Relaxed surfaces of ZnAgGaS3 (I-42d)

Miller indices refer to the conventional cell with roughly a = 5.6 Å, c = 31.4 Å. A slab's termination, or an adsorbate's site, needn't be the most stable one. Unless it was free, the lattice is the bulk crystal's, which may come from another functional.

A (110) slab (12 Ag, 12 Ga, 36 S and 12 Zn atoms), relaxed in r2SCAN+rVV10:
72
Lattice="7.8653 0 0 -3.9326 15.7286 0 0 0 24.5667" pbc="T T F"
S -2.191 11.752 6.665
S 5.949 0.959 6.803
S 1.881 6.699 7.249
S 6.135 6.576 7.268
S 1.996 1.22 7.446
S 2.002 11.99 7.401
Ag -0.23 10.808 7.743
Ga 3.961 10.955 7.711
Zn 4.089 0.264 7.808
Ag 3.979 5.562 7.796
Zn 7.772 0.213 7.86
Ga 0.121 5.575 7.881
Ag -2.016 12.864 8.912
Ag 5.872 2.202 8.962
S 3.976 9.155 9.055
S 0.061 3.753 9.175
Zn -1.942 7.846 9.177
Zn 2.008 7.885 9.232
Ga 1.998 2.519 9.307
Ga 1.886 13.106 9.37
S 0.016 14.391 9.43
S 3.901 3.757 9.485
S 0.007 9.102 9.516
S 3.816 14.337 9.511
S 1.923 1.206 11.185
Ag -0.025 5.251 11.222
S 2.129 6.554 11.199
S 5.731 6.603 11.179
S 1.867 11.759 11.228
Ga 3.952 5.176 11.298
Ag 3.987 10.393 11.263
S -1.823 11.834 11.333
S 5.905 1.218 11.389
Ga -0.002 10.458 11.357
Zn -0.028 15.682 11.4
Zn 3.919 15.655 11.425
Zn 1.953 7.791 13.141
Ga 5.897 2.594 13.209
S 4.076 3.97 13.233
Zn 5.871 7.818 13.166
S 0.006 9.082 13.178
Ag 2.021 2.528 13.303
S -0.099 3.895 13.339
Ga -1.947 13.04 13.269
Ag 1.941 13.115 13.345
S 3.889 9.07 13.381
S 4.095 14.419 13.368
S -0.168 14.468 13.387
S 5.906 1.238 15.051
S 1.85 6.473 15.056
S 5.915 6.527 15.137
S -1.998 11.621 15.082
Ga -0.08 5.241 15.196
Zn 0.041 0.021 15.335
Ga 3.965 10.383 15.259
S 2.028 11.617 15.392
Zn 0.025 15.71 15.39
S 2.01 1.291 15.512
Ag -0.027 10.067 15.605
Ag 3.883 5 15.655
Zn 1.873 8.078 16.707
Ga 2.087 13.439 16.686
Ag 5.669 2.944 16.823
Zn -1.81 8.129 16.759
Ag -1.92 13.426 16.771
Ga 1.995 3.09 16.856
S 3.962 9.084 17.12
S 0.036 4.125 17.165
S 0.236 14.44 17.299
S 3.847 14.563 17.318
S 0.05 8.823 17.763
S 3.708 3.887 17.902

A (105) slab (12 Ag, 12 Ga, 36 S and 12 Zn atoms), relaxed in r2SCAN+rVV10 with the first 26 atoms held:
72
Lattice="5.5616 0 0 -2.7808 20.9931 0 0 0 26.611" pbc="T T F"
S 4.278 8.17 11.077
Ag 2.781 6.202 11.367
S 4.323 4.234 11.483
Ag 2.781 2.265 11.598
S 4.278 0.298 11.888
Zn 0 19.518 12.003
Ga 0 15.704 12.343
S 1.26 17.589 12.296
S 1.39 13.91 12.411
Ag 0 11.841 12.64
S 1.52 9.888 12.912
Zn 0 8.101 13.045
Ga 0 4.286 13.385
S 1.283 6.156 13.355
S 1.239 2.392 13.566
Ga 0 0.498 13.747
S -1.497 19.621 13.777
Zn 2.781 17.676 14.087
S -1.26 15.889 14.22
Ag 2.781 13.936 14.492
S -1.39 11.867 14.721
S 4.041 8.188 14.836
Ga 2.781 10.073 14.789
Zn 2.781 6.259 15.129
S 4.278 4.487 15.244
Ag 2.781 2.519 15.534
S -0.823 7.945 7.012
S 4.246 3.949 7.679
Ag 2.9 9.177 7.735
S 1.303 17.628 7.708
Ag 3.148 6.214 7.815
S 4.227 0.249 8.046
Zn 3.126 2.193 8.446
S 1.566 13.558 8.627
Ga 0.383 19.365 8.577
Ag 0.343 15.72 8.855
Ga -0.082 7.954 9.116
S 1.236 9.874 9.235
S 1.24 6.088 9.371
Ga -0.053 4.218 9.497
Zn 0.272 11.954 9.464
S 1.235 2.295 9.636
Zn 0.048 0.332 9.933
Ag 2.391 17.583 9.985
S -1.3 19.462 10.055
Ga 2.73 13.835 10.529
S -1.461 15.658 10.555
S 3.96 11.897 10.709
Zn 2.781 9.893 10.974
S 4.341 0.508 15.655
S 1.449 17.739 15.999
Ag -0.244 19.742 15.954
Zn 0.021 15.894 16.186
S 1.209 13.941 16.427
S 1.338 10.169 16.598
Ga -0.04 11.984 16.601
S 1.47 6.321 17.073
Ag -0.361 8.231 17.137
Zn 0.042 4.445 17.216
Ga 3.126 17.922 17.439
S 1.208 2.483 17.493
Zn 3.129 14.034 17.623
Ga 5.448 0.578 17.704
S -1.389 16.06 18.052
S -1.485 19.765 18.117
Ag 3.181 10.135 18.29
S -1.23 12.343 18.467
Ga 3.153 6.419 18.551
Zn 3.114 2.562 18.709
S 4.198 4.531 19.083
S 4.021 0.667 19.357
S 4.078 8.171 19.394

A (106) slab (24 Ag, 24 Ga, 72 S and 24 Zn atoms), relaxed in r2SCAN+rVV10 with the first 48 atoms held:
144
Lattice="5.5616 0 0 0 45.8593 0 0 0 24.2019" pbc="T T F"
S 1.283 5.336 11.015
S 1.39 20.679 11.043
S 1.26 39.714 11.031
S 1.52 1.579 11.117
Zn 0 3.371 11.147
S 1.239 9.103 11.147
Ga 0 11.007 11.139
Zn 0 14.836 11.147
Ag 0 18.597 11.083
Ga 0 22.471 11.139
Zn 0 26.301 11.147
Ag 0 30.062 11.083
S 1.542 32.033 11.147
S 1.497 35.99 11.101
Zn 0 37.766 11.147
Ga 0 7.2 11.155
S 1.52 16.628 11.177
S 1.497 28.076 11.193
Ag 0 34.004 11.211
Ga 0 41.595 11.155
Ag 0 45.469 11.211
S 1.283 12.871 11.279
S 1.26 24.353 11.264
S 1.39 43.388 11.251
S 4.041 14.76 12.938
S 4.064 26.242 12.922
Ag 2.781 5.109 12.991
S 4.278 11.037 13.009
S 4.301 22.485 13.024
Ga 2.781 31.913 13.046
Ag 2.781 39.504 12.991
S 4.171 41.585 12.951
Ga 2.781 43.378 13.046
Zn 2.781 1.348 13.055
S 4.278 3.123 13.101
S 4.323 7.08 13.055
Ag 2.781 9.051 13.118
Zn 2.781 12.812 13.055
Ga 2.781 16.642 13.063
Ag 2.781 20.516 13.118
Zn 2.781 24.277 13.055
Ga 2.781 28.107 13.063
S 4.019 30.01 13.055
Zn 2.781 35.742 13.055
S 4.301 37.534 13.085
S 4.171 18.434 13.159
S 4.064 33.777 13.187
S 4.041 45.259 13.171
S 1.274 24.722 6.722
S 1.142 9.299 6.84
S 1.143 12.983 6.833
S 1.044 43.717 6.888
S 1.692 5.687 7.088
S 1.751 36.102 7.134
S 1.722 40.052 7.127
S 1.507 1.483 7.344
S 1.414 16.756 7.317
S 1.557 20.495 7.268
S 1.45 32.041 7.32
S 1.42 28.313 7.374
Ag 0.391 22.667 7.647
Ag 0.407 3.711 7.71
Ga 0.29 11.076 7.711
Ga 0.375 26.398 7.738
Ag 0.317 34.275 7.735
Ag 0.381 38.087 7.74
Zn 0.358 7.295 7.789
Zn 0.395 41.699 7.768
Ga 0.305 45.527 7.843
Zn 0.356 18.728 7.944
Zn 0.328 30.249 7.946
Ga 0.501 14.822 7.952
Ag 2.553 9.17 8.941
Ag 2.418 24.49 8.95
Ag 2.514 43.518 8.924
Ag 2.439 13.072 9.045
Zn 2.697 5.363 9.108
S 4.002 30.245 9.145
Ga 2.709 36.012 9.113
Zn 2.759 39.761 9.127
Ga 2.798 1.617 9.218
S 4.231 14.912 9.227
Zn 2.801 16.782 9.209
S 4.002 18.74 9.152
Ga 2.744 20.703 9.159
S 4.246 26.372 9.222
Zn 2.836 28.278 9.229
Ga 2.705 32.214 9.155
S 3.982 34.054 9.241
S 4.069 45.561 9.158
S 4.08 3.488 9.301
S 4.207 7.255 9.3
S 4.25 11.174 9.252
S 4.114 22.517 9.334
S 4.253 41.65 9.284
S 4.091 37.829 9.356
S 1.31 1.284 14.846
S 1.333 16.597 14.868
S 1.469 27.939 14.95
S 1.427 31.858 14.902
S 1.299 35.626 14.901
S 1.472 43.323 14.918
S 1.201 5.059 14.961
Ga 5.486 6.9 15.047
Zn 0.055 10.835 14.973
S 1.465 12.741 14.98
Ga 5.525 18.41 15.043
Zn 0.02 22.331 14.993
S 1.45 24.201 14.975
Ga 0.017 37.496 14.983
S 1.288 39.411 15.044
Ga 5.489 3.101 15.089
S 1.221 8.868 15.056
S 1.221 20.373 15.05
Zn 5.478 33.75 15.094
Zn 5.54 45.212 15.075
Ag 5.22 26.041 15.157
Ag 5.199 14.623 15.252
Ag 5.334 29.943 15.261
Ag 5.294 41.454 15.278
Zn 3.109 8.865 16.256
Zn 3.136 20.385 16.258
Ga 3.282 24.291 16.25
Zn 3.139 31.818 16.413
Ga 3.086 39.446 16.358
Zn 3.176 43.274 16.434
Ag 3.162 1.027 16.462
Ag 3.098 4.838 16.467
Ga 3.155 12.715 16.464
Ga 3.07 28.037 16.49
Ag 3.188 35.402 16.492
Ag 3.172 16.446 16.554
S 4.201 10.8 16.828
S 4.231 7.073 16.882
S 4.338 18.618 16.934
S 4.195 22.358 16.885
S 4.288 37.63 16.858
S 4.531 3.011 17.068
S 4.473 33.427 17.114
S 4.503 44.92 17.075
S 3.825 41.256 17.314
S 3.924 26.13 17.369
S 3.923 29.814 17.361
S 4.055 14.391 17.479

A (103) slab (12 Ag, 12 Ga, 36 S and 12 Zn atoms), relaxed in r2SCAN+rVV10 with the first 32 atoms held:
72
Lattice="5.5616 0 0 -2.7808 17.804 0 0 0 29.6461" pbc="T T F"
Zn 0 8.251 11.432
Ag 2.781 14.263 11.473
S 1.52 6.544 11.98
S -1.239 12.376 12.046
S 4.301 0.404 12.113
Ag 2.781 10.489 12.62
Ag 0 4.709 12.702
Zn 0 16.501 12.661
S 1.39 2.751 13.409
S -1.283 8.644 13.362
S 1.283 14.683 13.417
Ga 0 1.023 13.894
Zn 2.781 6.948 13.889
Ga 0 12.872 13.884
S -1.52 17.005 14.381
S 1.239 11.073 14.503
S 4.041 5.14 14.625
Ga 2.781 3.319 15.112
Ga 0 9.273 15.123
Zn 2.781 15.198 15.117
S 4.171 1.59 15.597
S 1.283 7.462 15.589
S -1.283 13.502 15.644
Zn 0 5.645 16.346
Ag 0 17.437 16.305
Ag 2.781 11.657 16.387
S 1.52 3.938 16.893
S -1.239 9.77 16.96
S 1.52 15.602 17.027
Ag 2.781 7.883 17.533
Ag 0 2.103 17.615
Zn 0 13.895 17.574
S 4.327 2.989 7.078
S 1.674 5.255 8.208
Zn 3.183 1.544 8.3
S -1.451 11.541 8.398
S 1.452 17.245 8.388
Ag 0.083 6.951 8.457
Ga 0.035 3.673 8.728
S 1.379 13.632 9.385
Ga 0.431 15.597 9.443
S 1.294 1.877 9.537
Zn 3.021 9.981 9.455
S 3.921 7.874 9.737
Ga 2.738 5.899 10.13
Ga -0.098 11.996 10.068
Zn 0.044 0.073 10.173
S 4.302 4.309 10.59
S 1.155 10.128 10.685
S -1.275 16.122 10.759
Ag 2.916 2.392 11.406
S 4.308 6.046 18.285
S 1.17 12.028 18.309
S 1.469 0.12 18.377
Zn 2.825 4.356 18.778
Ga -0.075 10.171 18.906
Ga 2.735 16.306 18.85
S -1.634 14.333 19.249
S 4.001 2.486 19.531
S 1.254 8.422 19.471
Zn 3.007 12.261 19.529
Ga -0.039 6.629 20.16
Ga 2.771 0.658 20.256
S 1.263 4.74 20.464
Ag 0.079 15.213 20.565
S -1.301 10.857 20.654
Zn 0.32 2.625 20.795
S 1.666 16.909 20.775
Ag 3.15 8.606 21.038
Ag 2.929 5.754 21.771
S 1.533 1.222 21.98
S -0.798 7.132 22.198

A (001) slab (4 Ag, 4 Ga, 12 S and 4 Zn atoms), relaxed in r2SCAN+rVV10 with the first 10 atoms held:
24
Lattice="5.5616 0 0 0 5.5616 0 0 0 30.1286" pbc="T T F"
Ga 0 2.781 12.432
Ag 2.781 0 12.53
S 1.26 1.497 13.813
S 4.301 4.064 13.813
Zn 0 0 15.064
Zn 2.781 2.781 15.064
S 4.064 1.26 16.316
S 1.497 4.301 16.316
Ag 0 2.781 17.598
Ga 2.781 0 17.697
S 1.68 1.429 8.321
Zn 0 2.781 8.35
S 3.882 4.132 8.321
Ag 0 0 9.55
Ga 2.781 2.781 9.797
S 4.198 1.528 11.101
S 1.363 4.033 11.101
S 1.52 1.376 19.02
S 4.042 4.186 19.02
Ga 2.781 2.781 20.319
Ag 0 0 20.552
S 3.907 1.452 21.81
S 1.655 4.11 21.81
Zn 0 2.781 21.904

A (001) slab (4 Ag, 4 Ga, 12 S and 4 Zn atoms), relaxed in r2SCAN+rVV10:
24
Lattice="5.5616 0 0 0 5.5616 0 0 0 30.1286" pbc="T T F"
S 0.818 4.067 6.792
Ag 2.598 4.742 8.25
Ga 0.36 3.109 8.625
S 1.424 1.455 9.728
S 4.286 4.09 9.883
Zn 0.033 0.114 11.04
Zn 2.796 2.747 11.139
S 1.505 4.344 12.313
S 4.131 1.298 12.391
Ga 2.81 0.004 13.731
Ag 0.074 2.84 13.682
S 1.576 1.39 15.064
S 4.023 4.171 15.064
Ga 2.81 2.777 16.397
Ag 0.074 5.502 16.447
S 4.131 1.483 17.737
S 1.505 3.999 17.815
Zn 2.796 0.034 18.989
Zn 0.033 2.667 19.089
S 4.286 4.252 20.245
S 1.424 1.325 20.4
Ga 0.36 5.233 21.504
Ag 2.598 3.6 21.879
S 0.818 4.275 23.336

A (110) slab (20 Ag, 20 Ga, 60 S and 20 Zn atoms), relaxed in r2SCAN+rVV10 with the first 48 atoms held:
120
Lattice="7.8653 0 0 -3.9326 15.7286 0 0 0 32.4319" pbc="T T F"
S 0.016 9.116 13.099
S 4.04 3.932 13.159
Ag 1.966 2.534 13.266
Ga 5.899 2.633 13.266
Zn -1.966 7.864 13.266
Zn 1.966 7.864 13.266
Ga -1.966 13.096 13.266
Ag 1.966 13.195 13.266
S -0.168 14.477 13.283
S 4.1 14.477 13.25
S -0.107 3.932 13.374
S 3.916 9.116 13.434
S 5.883 1.251 15.065
S -2.074 11.796 15.126
Zn 0 0 15.233
Zn 3.933 0 15.233
Ga 0 5.232 15.233
Ag 3.933 5.33 15.233
S 1.799 6.613 15.217
S 6.066 6.613 15.249
Ag 0 10.398 15.233
Ga 3.933 10.497 15.233
S 2.074 11.796 15.34
S 1.982 1.251 15.4
S 3.949 9.116 17.032
S 0.107 3.932 17.092
Ag 5.899 2.534 17.199
Ga 1.966 2.633 17.199
Zn -1.966 7.864 17.199
Zn 1.966 7.864 17.199
Ga 1.966 13.096 17.199
Ag -1.966 13.195 17.199
S 0.168 14.477 17.183
S 3.765 14.477 17.215
S 3.825 3.932 17.306
S -0.016 9.116 17.367
S 1.95 1.251 18.998
S 5.731 6.613 19.149
S 1.859 11.796 19.058
Zn 0 0 19.165
Zn 3.933 0 19.165
Ga 3.933 5.232 19.165
Ag 0 5.33 19.165
S 2.134 6.613 19.182
Ag 3.933 10.398 19.165
Ga 0 10.497 19.165
S 5.915 1.251 19.333
S -1.859 11.796 19.273
S -2.199 11.765 6.663
S 5.941 1.059 6.785
S 6.132 6.653 7.282
S 1.869 6.769 7.28
S 1.993 1.299 7.398
S 2.013 12.014 7.357
Ag -0.21 10.847 7.705
Ga 3.958 10.964 7.714
Zn 4.082 0.331 7.767
Zn 7.772 0.286 7.808
Ag 3.976 5.643 7.775
Ga 0.108 5.637 7.887
Ag -2.02 12.877 8.912
Ag 5.872 2.258 8.968
S 3.968 9.186 9.087
S 0.059 3.821 9.189
Zn -1.949 7.881 9.224
Ga 2.001 2.595 9.263
Zn 2 7.911 9.294
Ga 1.888 13.15 9.314
S 0.015 14.435 9.37
S 3.816 14.389 9.44
S 3.903 3.832 9.452
S 0.001 9.142 9.484
S 1.932 1.262 11.119
Ag -0.011 5.305 11.249
S 5.735 6.654 11.244
S 1.865 11.803 11.172
Zn 3.913 0.016 11.326
Zn 7.852 0.006 11.327
Ga 3.958 5.225 11.283
S 2.138 6.612 11.29
Ag 3.965 10.418 11.303
Ga -0.007 10.513 11.3
S -1.843 11.863 11.337
S 5.908 1.286 11.397
S 0.009 9.15 21.035
Ag 1.999 2.554 21.129
Ga 5.892 2.649 21.132
S 4.056 3.999 21.095
Zn 1.953 7.871 21.105
Zn 5.88 7.881 21.106
Ga -1.941 13.089 21.149
S 4.104 14.476 21.142
Ag 1.955 13.169 21.183
S -0.164 14.518 21.188
S -0.102 3.939 21.26
S 3.898 9.126 21.313
S 5.9 1.278 22.948
S 1.85 6.525 22.992
S -1.996 11.696 22.98
Zn 0.033 0.047 23.137
Ga -0.078 5.285 23.118
S 5.914 6.571 23.061
Zn 3.95 0.017 23.208
Ga 3.968 10.46 23.169
S 2.026 11.686 23.243
S 2.001 1.322 23.345
Ag 3.879 5.013 23.52
Ag -0.027 10.123 23.464
Ga 2.074 13.501 24.545
Zn 1.873 8.15 24.624
Ag 5.689 2.983 24.727
Ga 1.992 3.1 24.718
Zn -1.817 8.195 24.665
Ag -1.923 13.507 24.657
S 3.96 9.163 25.034
S 0.046 4.15 25.075
S 0.233 14.517 25.15
S 3.835 14.633 25.152
S 0.042 8.923 25.647
S 3.7 3.901 25.769
